Relaxed structures: In0.5Ga0.5As0.25P0.75/In0.5Al0.3125Ga0.1875As0.8125P0.1875 on InP(001)

Each layer is strained to the substrate's lattice, and an alloy is one quasirandom cell.

Bulk In0.5Al0.3125Ga0.1875As0.8125P0.1875, strained in its (001) plane (5 Al, 13 As, 3 Ga, 8 In and 3 P atoms), relaxed in r2SCAN+rVV10:
32
Lattice="8.3226 0 0 0 8.3226 0 0 0 11.5381" pbc="T T T"
In 0.083 0.039 0.718
In 4.091 0.043 0.71
In 0.044 4.132 0.66
Ga 4.111 4.128 0.654
As 6.128 4.173 2.055
As 2.193 4.058 2.179
As 6.242 8.313 2.176
P 2.094 0.103 2.292
Al 2.12 2.067 3.625
In 6.198 2.114 3.67
In 2.152 6.249 3.661
In 6.154 6.211 3.708
As 0.12 2.182 5.046
As 4.033 2.061 5.169
As 0.007 6.152 5.156
P 4.136 6.249 5.275
Al 0.039 4.135 6.521
Ga 4.114 4.173 6.508
In 0.075 0.035 6.575
Al 4.087 8.298 6.552
As 6.236 4.06 7.814
As 6.126 0.098 7.914
As 2.084 4.163 7.929
P 2.204 8.312 8.023
Al 2.123 2.057 9.28
Al 6.205 2.103 9.311
In 6.214 6.215 9.331
Ga 2.124 6.254 9.298
As 0.014 2.065 10.582
As 4.149 2.173 10.697
As 0.127 6.265 10.704
As 4.046 6.159 10.816

A superlattice of the two layers (6 Al, 24 As, 18 Ga, 24 In and 24 P atoms), relaxed in r2SCAN:
96
Lattice="8.3226 0 0 0 8.3226 0 0 0 33.9074" pbc="T T T"
Ga 4.157 4.21 0.742
Ga 0.014 4.176 0.757
In 0.004 8.309 0.757
Ga 4.165 8.266 0.765
P 6.242 4.156 2.025
P 2.09 4.258 2.014
P 2.196 8.214 2.108
P 6.137 8.32 2.119
Ga 6.236 2.099 3.345
In 2.096 2.106 3.415
Ga 2.12 6.205 3.392
Ga 6.216 6.215 3.352
P 8.311 6.249 4.573
P 8.193 2.067 4.685
P 4.188 6.146 4.705
As 4.3 2.175 4.847
In 8.238 4.199 6.084
In 8.272 8.279 6.127
Ga 4.256 4.255 6.157
In 4.202 8.237 6.212
As 2.168 4.17 7.458
P 6.159 4.284 7.593
P 2.048 8.321 7.58
P 6.267 8.209 7.709
In 2.071 2.085 9.041
In 6.242 2.118 9.013
In 2.057 6.244 9.041
Ga 6.26 6.211 9.011
P 8.199 6.138 10.383
P 8.308 2.191 10.505
As 4.274 6.248 10.482
As 4.168 2.071 10.613
Ga 8.273 4.212 11.788
In 8.268 8.28 11.808
Ga 4.197 4.203 11.882
Ga 4.206 8.276 11.911
P 2.053 4.287 13.03
P 2.161 8.196 13.136
P 6.26 4.177 13.18
P 6.155 8.31 13.285
In 2.053 2.114 14.399
Ga 6.261 2.108 14.477
Ga 2.094 6.204 14.454
Ga 6.224 6.215 14.529
P 0.027 6.25 15.728
P 8.236 2.076 15.79
P 4.128 6.146 15.807
As 4.232 2.184 15.86
Ga 4.155 4.221 17.223
In 8.321 4.184 17.226
In 0.042 8.307 17.254
In 4.116 8.278 17.262
As 2.188 4.091 18.699
As 6.127 4.21 18.67
P 2.082 0.078 18.807
As 6.239 8.285 18.765
Al 2.121 2.067 20.132
In 6.193 2.109 20.226
In 2.14 6.252 20.224
In 6.16 6.22 20.332
As 0.13 2.184 21.583
As 4.019 2.059 21.711
As 0.02 6.155 21.751
P 4.117 6.253 21.853
In 0.078 0.051 23.14
Al 0.044 4.124 23.087
Ga 4.106 4.168 23.072
Al 4.079 8.304 23.119
As 6.235 4.055 24.379
As 6.125 0.1 24.479
As 2.082 4.155 24.503
P 2.202 8.316 24.594
Al 2.122 2.052 25.852
Al 6.205 2.101 25.88
In 6.217 6.214 25.905
Ga 2.124 6.254 25.869
As 0.017 2.062 27.153
As 4.146 2.167 27.265
As 0.131 6.266 27.287
As 4.045 6.159 27.396
In 0.093 0.047 28.84
In 4.092 0.049 28.831
In 0.061 4.124 28.775
Ga 4.106 4.115 28.765
As 6.133 4.15 30.143
As 6.248 0.006 30.292
As 2.201 4.043 30.315
P 2.099 0.116 30.433
Al 2.128 2.067 31.799
In 6.206 2.125 31.801
In 2.166 6.248 31.781
In 6.156 6.194 31.769
As 0.106 2.187 33.214
As 8.314 6.134 33.22
As 4.068 2.071 33.332
P 4.174 6.243 33.359
